Relaxed structures from a DFT study of these cases:
- Al on Nb's site in Nb3Al (Pm-3n)
- Nb vacancy in Nb3Al (Pm-3n)
- Nb on Al's site in Nb3Al (Pm-3n)
- Al vacancy in Nb3Al (Pm-3n)
- interstitial Al in Nb3Al (Pm-3n)
- interstitial Nb in Nb3Al (Pm-3n)

They can include metastable forms and reference structures, such as a clean host or a free molecule. Learned potentials proposed many of the starting structures, and made any amorphous part.

A periodic cell (Al54Nb161), relaxed in r2SCAN:
215
Lattice="15.5589 0 0 0 15.5589 0 0 0 15.5589" pbc="T T T"
Al 5.165 0 0.028
Al 10.373 0 0.013
Nb 7.766 1.282 0.011
Nb 12.988 1.27 0.031
Nb 7.789 3.881 0.009
Nb 12.988 3.878 0.015
Al 0.01 5.192 0.005
Al 5.2 5.176 0.001
Al 10.386 5.18 0.002
Nb 2.606 6.48 0
Nb 7.79 6.477 0.002
Nb 12.972 6.49 0
Nb 2.606 9.079 0
Nb 7.79 9.082 0.002
Nb 12.972 9.068 0
Al 0.01 10.367 0.005
Al 5.2 10.383 0.001
Al 10.386 10.379 0.002
Nb 7.789 11.678 0.009
Nb 12.988 11.681 0.015
Nb 7.766 14.277 0.011
Nb 12.988 14.288 0.031
Nb 0.012 2.629 1.306
Nb 5.164 2.562 1.323
Nb 10.386 2.582 1.311
Nb 0.021 7.779 1.298
Nb 5.209 7.779 1.291
Nb 10.39 7.779 1.298
Nb 0.012 12.93 1.306
Nb 5.164 12.997 1.323
Nb 10.386 12.977 1.311
Nb 3.677 0 2.593
Nb 6.431 0 2.593
Nb 9.076 0 2.593
Nb 11.721 0 2.593
Nb 14.475 0 2.593
Al 7.779 2.58 2.593
Al 12.987 2.565 2.593
Al 2.607 2.664 2.593
Nb 14.269 5.146 2.593
Nb 1.32 5.222 2.593
Nb 3.905 5.219 2.593
Nb 6.491 5.173 2.593
Nb 9.088 5.169 2.593
Nb 11.682 5.198 2.593
Al 2.614 7.779 2.593
Al 7.797 7.779 2.593
Al 12.989 7.779 2.593
Nb 1.32 10.337 2.593
Nb 3.905 10.34 2.593
Nb 6.491 10.386 2.593
Nb 9.088 10.39 2.593
Nb 11.682 10.36 2.593
Nb 14.269 10.413 2.593
Al 2.607 12.895 2.593
Al 7.779 12.979 2.593
Al 12.987 12.994 2.593
Nb 0.012 2.629 3.88
Nb 5.164 2.562 3.864
Nb 10.386 2.582 3.875
Nb 0.021 7.779 3.888
Nb 5.209 7.779 3.895
Nb 10.39 7.779 3.889
Nb 0.012 12.93 3.88
Nb 5.164 12.997 3.864
Nb 10.386 12.977 3.875
Al 5.165 0 5.158
Al 10.373 0 5.173
Nb 2.581 1.287 5.222
Nb 7.766 1.282 5.175
Nb 12.988 1.27 5.155
Nb 2.614 3.88 5.198
Nb 7.789 3.881 5.178
Nb 12.988 3.878 5.171
Al 0.01 5.192 5.182
Al 5.2 5.176 5.186
Al 10.386 5.18 5.184
Nb 2.606 6.48 5.186
Nb 7.79 6.477 5.185
Nb 12.972 6.49 5.186
Nb 2.606 9.079 5.186
Nb 7.79 9.082 5.185
Nb 12.972 9.068 5.186
Al 0.01 10.367 5.182
Al 5.2 10.383 5.186
Al 10.386 10.379 5.184
Nb 2.614 11.679 5.198
Nb 7.789 11.678 5.178
Nb 12.988 11.681 5.171
Nb 2.581 14.272 5.222
Nb 7.766 14.277 5.175
Nb 12.988 14.288 5.155
Al 15.545 0 5.257
Nb 5.164 2.578 6.471
Nb 10.363 2.585 6.474
Nb 15.538 2.605 6.473
Nb 0.01 7.779 6.482
Nb 5.195 7.779 6.48
Nb 10.385 7.779 6.48
Nb 5.164 12.981 6.471
Nb 10.363 12.974 6.474
Nb 15.538 12.954 6.473
Nb 3.883 0 7.739
Nb 1.273 0 7.815
Nb 6.47 0 7.792
Nb 9.064 0 7.762
Nb 11.662 0 7.766
Nb 14.247 0 7.812
Al 2.583 2.588 7.785
Al 7.767 2.591 7.774
Al 12.952 2.592 7.77
Nb 1.297 5.185 7.778
Nb 3.893 5.17 7.766
Nb 6.483 5.195 7.787
Nb 9.076 5.172 7.765
Nb 11.669 5.194 7.789
Nb 14.26 5.173 7.763
Al 2.602 7.779 7.779
Al 7.79 7.779 7.777
Al 12.974 7.779 7.78
Nb 1.297 10.374 7.778
Nb 3.893 10.389 7.766
Nb 6.483 10.364 7.787
Nb 9.076 10.387 7.765
Nb 11.669 10.365 7.789
Nb 14.26 10.386 7.763
Al 2.583 12.971 7.785
Al 7.767 12.968 7.774
Al 12.952 12.966 7.77
Nb 5.18 2.593 9.084
Nb 10.362 2.592 9.07
Nb 15.546 2.593 9.073
Nb 0.009 7.779 9.077
Nb 5.196 7.779 9.074
Nb 10.381 7.779 9.078
Nb 5.18 12.966 9.084
Nb 10.362 12.967 9.07
Nb 15.546 12.966 9.073
Al 5.163 0 10.373
Al 10.355 0 10.373
Al 15.538 0 10.373
Nb 2.573 1.295 10.373
Nb 7.762 1.296 10.373
Nb 12.943 1.302 10.373
Nb 2.583 3.889 10.373
Nb 7.767 3.887 10.373
Nb 12.957 3.887 10.373
Al 5.178 5.187 10.373
Al 10.362 5.184 10.373
Al 15.55 5.186 10.373
Nb 2.584 6.484 10.373
Nb 7.771 6.485 10.373
Nb 12.956 6.48 10.373
Nb 2.584 9.075 10.373
Nb 7.771 9.074 10.373
Nb 12.956 9.078 10.373
Al 5.178 10.372 10.373
Al 10.362 10.375 10.373
Al 15.55 10.373 10.373
Nb 2.583 11.67 10.373
Nb 7.767 11.672 10.373
Nb 12.957 11.672 10.373
Nb 2.573 14.264 10.373
Nb 7.762 14.263 10.373
Nb 12.943 14.257 10.373
Nb 5.18 2.593 11.662
Nb 10.362 2.592 11.675
Nb 15.546 2.593 11.672
Nb 0.009 7.779 11.668
Nb 5.196 7.779 11.672
Nb 10.381 7.779 11.667
Nb 5.18 12.966 11.662
Nb 10.362 12.967 11.675
Nb 15.546 12.966 11.672
Nb 1.273 0 12.93
Nb 14.247 0 12.933
Nb 3.883 0 13.006
Nb 6.47 0 12.954
Nb 9.064 0 12.983
Nb 11.662 0 12.98
Al 2.583 2.588 12.96
Al 7.767 2.591 12.972
Al 12.952 2.592 12.976
Nb 1.297 5.185 12.967
Nb 3.893 5.17 12.979
Nb 6.483 5.195 12.958
Nb 9.076 5.172 12.98
Nb 11.669 5.194 12.957
Nb 14.26 5.173 12.982
Al 2.602 7.779 12.966
Al 7.79 7.779 12.968
Al 12.974 7.779 12.965
Nb 1.297 10.374 12.967
Nb 3.893 10.389 12.979
Nb 6.483 10.364 12.958
Nb 9.076 10.387 12.98
Nb 11.669 10.365 12.957
Nb 14.26 10.386 12.982
Al 2.583 12.971 12.96
Al 7.767 12.968 12.972
Al 12.952 12.966 12.976
Nb 5.164 2.578 14.274
Nb 10.363 2.585 14.271
Nb 15.538 2.605 14.272
Nb 0.01 7.779 14.263
Nb 5.195 7.779 14.265
Nb 10.385 7.779 14.265
Nb 5.164 12.981 14.274
Nb 10.363 12.974 14.271
Nb 15.538 12.954 14.272
Al 15.545 0 15.488
Nb 2.581 1.287 15.523
Nb 2.614 3.88 15.547
Nb 2.614 11.679 15.547
Nb 2.581 14.272 15.523

A periodic cell (Al55Nb161), relaxed in r2SCAN:
216
Lattice="15.5589 0 0 0 15.5589 0 0 0 15.5589" pbc="T T T"
Al 5.2 0 0
Nb 2.594 1.274 0.002
Nb 12.943 1.291 0.011
Nb 2.613 3.861 0.007
Nb 12.992 3.892 0.007
Al 0.017 5.182 0.007
Nb 2.602 6.483 -0.001
Nb 12.979 6.486 0.002
Nb 2.602 9.076 -0.001
Nb 12.979 9.073 0.002
Al 0.017 10.377 0.007
Nb 2.613 11.698 0.007
Nb 12.992 11.667 0.007
Nb 2.594 14.285 0.002
Nb 12.943 14.268 0.011
Nb -0.001 2.591 1.319
Nb 5.21 2.582 1.302
Nb 10.366 2.605 1.283
Nb 0.026 7.779 1.301
Nb 5.197 7.779 1.291
Nb 10.386 7.779 1.298
Nb -0.001 12.968 1.319
Nb 5.21 12.977 1.302
Nb 10.366 12.954 1.283
Al 1.297 0 2.593
Nb 3.969 0 2.593
Nb 6.493 0 2.593
Nb 9.076 0 2.593
Nb 11.659 0 2.593
Nb 14.183 0 2.593
Al 2.643 2.61 2.593
Al 7.794 2.598 2.593
Al 12.953 2.593 2.593
Nb 1.333 5.187 2.593
Nb 3.907 5.209 2.593
Nb 6.484 5.174 2.593
Nb 9.095 5.193 2.593
Nb 11.671 5.191 2.593
Nb 14.279 5.157 2.593
Al 2.61 7.779 2.593
Al 7.788 7.779 2.593
Al 12.987 7.779 2.593
Nb 3.907 10.35 2.593
Nb 1.333 10.372 2.593
Nb 6.484 10.385 2.593
Nb 9.095 10.366 2.593
Nb 11.671 10.368 2.593
Nb 14.279 10.402 2.593
Al 2.643 12.949 2.593
Al 7.794 12.961 2.593
Al 12.953 12.966 2.593
Nb -0.001 2.591 3.867
Nb 5.21 2.582 3.884
Nb 10.366 2.605 3.903
Nb 0.026 7.779 3.885
Nb 5.197 7.779 3.896
Nb 10.386 7.779 3.889
Nb -0.001 12.968 3.867
Nb 5.21 12.977 3.884
Nb 10.366 12.954 3.903
Al 5.2 0 5.186
Al 10.358 0 5.191
Al 15.509 0 5.203
Nb 2.594 1.274 5.184
Nb 7.787 1.31 5.198
Nb 12.943 1.291 5.175
Nb 2.613 3.861 5.179
Nb 7.794 3.894 5.189
Nb 12.992 3.892 5.179
Al 0.017 5.182 5.179
Al 5.193 5.181 5.19
Al 10.388 5.189 5.19
Nb 2.602 6.483 5.188
Nb 7.787 6.483 5.189
Nb 12.979 6.486 5.185
Nb 2.602 9.076 5.188
Nb 7.787 9.076 5.189
Nb 12.979 9.073 5.185
Al 0.017 10.377 5.179
Al 5.193 10.378 5.19
Al 10.388 10.369 5.19
Nb 2.613 11.698 5.179
Nb 7.794 11.665 5.189
Nb 12.992 11.667 5.179
Nb 7.787 14.249 5.198
Nb 2.594 14.285 5.184
Nb 12.943 14.268 5.175
Nb 5.16 2.586 6.485
Nb 10.358 2.596 6.487
Nb 15.539 2.586 6.454
Nb 0.014 7.779 6.47
Nb 5.188 7.779 6.486
Nb 10.382 7.779 6.489
Nb 5.16 12.973 6.485
Nb 10.358 12.963 6.487
Nb 15.539 12.973 6.454
Nb 3.873 0 7.75
Nb 1.26 0 7.78
Nb 6.481 0 7.784
Nb 9.057 0 7.786
Nb 11.668 0 7.768
Nb 14.245 0 7.802
Al 2.576 2.586 7.775
Al 7.764 2.597 7.783
Al 12.959 2.597 7.774
Nb 1.297 5.185 7.778
Nb 3.88 5.175 7.773
Nb 6.477 5.197 7.791
Nb 9.076 5.182 7.775
Nb 11.676 5.198 7.79
Nb 14.272 5.18 7.768
Al 2.599 7.779 7.779
Al 7.786 7.779 7.78
Al 12.978 7.779 7.779
Nb 1.297 10.374 7.778
Nb 3.88 10.384 7.773
Nb 6.477 10.362 7.791
Nb 9.076 10.377 7.775
Nb 11.676 10.361 7.79
Nb 14.272 10.379 7.768
Al 2.576 12.973 7.775
Al 7.764 12.962 7.783
Al 12.959 12.962 7.774
Nb 5.173 2.592 9.079
Nb 10.365 2.596 9.077
Nb 15.55 2.594 9.077
Nb 0.011 7.779 9.08
Nb 5.189 7.779 9.074
Nb 10.381 7.779 9.075
Nb 5.173 12.967 9.079
Nb 10.365 12.963 9.077
Nb 15.55 12.964 9.077
Al 5.165 0 10.373
Al 10.364 0 10.373
Al 15.542 0 10.373
Nb 2.568 1.292 10.373
Nb 7.766 1.295 10.373
Nb 12.955 1.303 10.373
Nb 2.579 3.877 10.373
Nb 7.77 3.896 10.373
Nb 12.964 3.892 10.373
Al 5.174 5.186 10.373
Al 10.367 5.187 10.373
Al 15.553 5.186 10.373
Nb 2.582 6.487 10.373
Nb 7.771 6.482 10.373
Nb 12.963 6.481 10.373
Nb 2.582 9.072 10.373
Nb 7.771 9.077 10.373
Nb 12.963 9.078 10.373
Al 5.174 10.373 10.373
Al 10.367 10.372 10.373
Al 15.553 10.373 10.373
Nb 2.579 11.682 10.373
Nb 7.77 11.663 10.373
Nb 12.964 11.666 10.373
Nb 2.568 14.267 10.373
Nb 7.766 14.264 10.373
Nb 12.955 14.256 10.373
Nb 5.173 2.592 11.666
Nb 10.365 2.596 11.669
Nb 15.55 2.594 11.669
Nb 0.011 7.779 11.665
Nb 5.189 7.779 11.671
Nb 10.381 7.779 11.67
Nb 5.173 12.967 11.666
Nb 10.365 12.963 11.669
Nb 15.55 12.964 11.669
Nb 14.245 0 12.943
Nb 1.26 0 12.965
Nb 3.873 0 12.996
Nb 6.481 0 12.961
Nb 9.057 0 12.959
Nb 11.668 0 12.978
Al 2.576 2.586 12.97
Al 7.764 2.597 12.963
Al 12.959 2.597 12.971
Nb 1.297 5.185 12.967
Nb 3.88 5.175 12.972
Nb 6.477 5.197 12.954
Nb 9.076 5.182 12.97
Nb 11.676 5.198 12.955
Nb 14.272 5.18 12.977
Al 2.599 7.779 12.966
Al 7.786 7.779 12.965
Al 12.978 7.779 12.966
Nb 1.297 10.374 12.967
Nb 3.88 10.384 12.972
Nb 6.477 10.362 12.954
Nb 9.076 10.377 12.97
Nb 11.676 10.361 12.955
Nb 14.272 10.379 12.977
Al 2.576 12.973 12.97
Al 7.764 12.962 12.963
Al 12.959 12.962 12.971
Nb 5.16 2.586 14.26
Nb 10.358 2.596 14.258
Nb 15.539 2.586 14.291
Nb 0.014 7.779 14.276
Nb 5.188 7.779 14.26
Nb 10.382 7.779 14.256
Nb 5.16 12.973 14.26
Nb 10.358 12.963 14.258
Nb 15.539 12.973 14.291
Al 15.509 0 15.542
Nb 7.787 1.31 15.548
Nb 7.787 14.249 15.548
Al 10.358 0 15.554
Nb 7.794 3.894 15.556
Al 5.193 5.181 15.556
Al 10.388 5.189 15.555
Nb 7.787 6.483 15.556
Nb 7.787 9.076 15.556
Al 5.193 10.378 15.556
Al 10.388 10.369 15.555
Nb 7.794 11.665 15.556

A periodic cell (Al53Nb163), relaxed in r2SCAN:
216
Lattice="15.5589 0 0 0 15.5589 0 0 0 15.5589" pbc="T T T"
Nb 0 0 0
Al 5.211 0 0
Al 10.348 0 0
Nb 2.634 1.298 0
Nb 7.779 1.305 0
Nb 12.925 1.298 0
Nb 2.573 3.9 0
Nb 7.779 3.888 0
Nb 12.986 3.9 0
Al 0 5.211 0
Al 5.186 5.183 0
Al 10.373 5.183 0
Nb 2.6 6.482 0
Nb 7.779 6.487 0
Nb 12.959 6.482 0
Nb 2.6 9.077 0
Nb 7.779 9.072 0
Nb 12.959 9.077 0
Al 0 10.348 0
Al 5.186 10.376 0
Al 10.373 10.376 0
Nb 2.573 11.659 0
Nb 7.779 11.671 0
Nb 12.986 11.659 0
Nb 2.634 14.261 0
Nb 7.779 14.254 0
Nb 12.925 14.261 0
Nb 0 2.634 1.298
Nb 5.193 2.589 1.291
Nb 10.366 2.589 1.291
Nb 0 7.779 1.305
Nb 5.188 7.779 1.297
Nb 10.371 7.779 1.297
Nb 0 12.925 1.298
Nb 5.193 12.97 1.291
Nb 10.366 12.97 1.291
Nb 1.298 0 2.634
Nb 3.9 0 2.573
Nb 6.482 0 2.6
Nb 9.077 0 2.6
Nb 11.659 0 2.573
Nb 14.261 0 2.634
Al 2.597 2.597 2.597
Al 7.779 2.594 2.596
Al 12.962 2.597 2.597
Nb 1.291 5.193 2.589
Nb 3.896 5.189 2.596
Nb 6.482 5.187 2.595
Nb 9.077 5.187 2.595
Nb 11.663 5.189 2.596
Nb 14.268 5.193 2.589
Al 2.596 7.779 2.594
Al 7.779 7.779 2.593
Al 12.962 7.779 2.594
Nb 1.291 10.366 2.589
Nb 3.896 10.37 2.596
Nb 6.482 10.372 2.595
Nb 9.077 10.372 2.595
Nb 11.663 10.37 2.596
Nb 14.268 10.366 2.589
Al 2.597 12.962 2.597
Al 7.779 12.965 2.596
Al 12.962 12.962 2.597
Nb 0 2.573 3.9
Nb 5.189 2.596 3.896
Nb 10.37 2.596 3.896
Nb 0 7.779 3.888
Nb 5.19 7.779 3.891
Nb 10.369 7.779 3.891
Nb 0 12.986 3.9
Nb 5.189 12.963 3.896
Nb 10.37 12.963 3.896
Al 0 0 5.211
Al 5.183 0 5.186
Al 10.376 0 5.186
Nb 2.589 1.291 5.193
Nb 7.779 1.297 5.188
Nb 12.97 1.291 5.193
Nb 2.596 3.896 5.189
Nb 7.779 3.891 5.19
Nb 12.963 3.896 5.189
Al 0 5.186 5.183
Al 5.187 5.187 5.187
Al 10.372 5.187 5.187
Nb 2.595 6.482 5.187
Nb 7.779 6.484 5.187
Nb 12.964 6.482 5.187
Nb 2.595 9.077 5.187
Nb 7.779 9.075 5.187
Nb 12.964 9.077 5.187
Al 0 10.373 5.183
Al 5.187 10.372 5.187
Al 10.372 10.372 5.187
Nb 2.596 11.663 5.189
Nb 7.779 11.668 5.19
Nb 12.963 11.663 5.189
Nb 2.589 14.268 5.193
Nb 7.779 14.262 5.188
Nb 12.97 14.268 5.193
Nb 0 2.6 6.482
Nb 5.187 2.595 6.482
Nb 10.372 2.595 6.482
Nb 0 7.779 6.487
Nb 5.187 7.779 6.484
Nb 10.372 7.779 6.484
Nb 0 12.959 6.482
Nb 5.187 12.964 6.482
Nb 10.372 12.964 6.482
Nb 1.305 0 7.779
Nb 3.888 0 7.779
Nb 6.487 0 7.779
Nb 9.072 0 7.779
Nb 11.671 0 7.779
Nb 14.254 0 7.779
Al 2.594 2.596 7.779
Al 7.779 2.593 7.779
Al 12.965 2.596 7.779
Nb 1.297 5.188 7.779
Nb 3.891 5.19 7.779
Nb 6.484 5.187 7.779
Nb 9.075 5.187 7.779
Nb 11.668 5.19 7.779
Nb 14.262 5.188 7.779
Al 2.593 7.779 7.779
Al 7.779 7.779 7.779
Al 12.966 7.779 7.779
Nb 1.297 10.371 7.779
Nb 3.891 10.369 7.779
Nb 6.484 10.372 7.779
Nb 9.075 10.372 7.779
Nb 11.668 10.369 7.779
Nb 14.262 10.371 7.779
Al 2.594 12.962 7.779
Al 7.779 12.966 7.779
Al 12.965 12.962 7.779
Nb 0 2.6 9.077
Nb 5.187 2.595 9.077
Nb 10.372 2.595 9.077
Nb 0 7.779 9.072
Nb 5.187 7.779 9.075
Nb 10.372 7.779 9.075
Nb 0 12.959 9.077
Nb 5.187 12.964 9.077
Nb 10.372 12.964 9.077
Al 0 0 10.348
Al 5.183 0 10.373
Al 10.376 0 10.373
Nb 2.589 1.291 10.366
Nb 7.779 1.297 10.371
Nb 12.97 1.291 10.366
Nb 2.596 3.896 10.37
Nb 7.779 3.891 10.369
Nb 12.963 3.896 10.37
Al 0 5.186 10.376
Al 5.187 5.187 10.372
Al 10.372 5.187 10.372
Nb 2.595 6.482 10.372
Nb 7.779 6.484 10.372
Nb 12.964 6.482 10.372
Nb 2.595 9.077 10.372
Nb 7.779 9.075 10.372
Nb 12.964 9.077 10.372
Al 0 10.373 10.376
Al 5.187 10.372 10.372
Al 10.372 10.372 10.372
Nb 2.596 11.663 10.37
Nb 7.779 11.668 10.369
Nb 12.963 11.663 10.37
Nb 2.589 14.268 10.366
Nb 7.779 14.262 10.371
Nb 12.97 14.268 10.366
Nb 0 2.573 11.659
Nb 5.189 2.596 11.663
Nb 10.37 2.596 11.663
Nb 0 7.779 11.671
Nb 5.19 7.779 11.668
Nb 10.369 7.779 11.668
Nb 0 12.986 11.659
Nb 5.189 12.963 11.663
Nb 10.37 12.963 11.663
Nb 1.298 0 12.925
Nb 14.261 0 12.925
Nb 3.9 0 12.986
Nb 6.482 0 12.959
Nb 9.077 0 12.959
Nb 11.659 0 12.986
Al 2.597 2.597 12.962
Al 7.779 2.594 12.962
Al 12.962 2.597 12.962
Nb 1.291 5.193 12.97
Nb 3.896 5.189 12.963
Nb 6.482 5.187 12.964
Nb 9.077 5.187 12.964
Nb 11.663 5.189 12.963
Nb 14.268 5.193 12.97
Al 2.596 7.779 12.965
Al 7.779 7.779 12.966
Al 12.962 7.779 12.965
Nb 1.291 10.366 12.97
Nb 3.896 10.37 12.963
Nb 6.482 10.372 12.964
Nb 9.077 10.372 12.964
Nb 11.663 10.37 12.963
Nb 14.268 10.366 12.97
Al 2.597 12.962 12.962
Al 7.779 12.965 12.962
Al 12.962 12.962 12.962
Nb 0 2.634 14.261
Nb 5.193 2.589 14.268
Nb 10.366 2.589 14.268
Nb 0 7.779 14.254
Nb 5.188 7.779 14.262
Nb 10.371 7.779 14.262
Nb 0 12.925 14.261
Nb 5.193 12.97 14.268
Nb 10.366 12.97 14.268
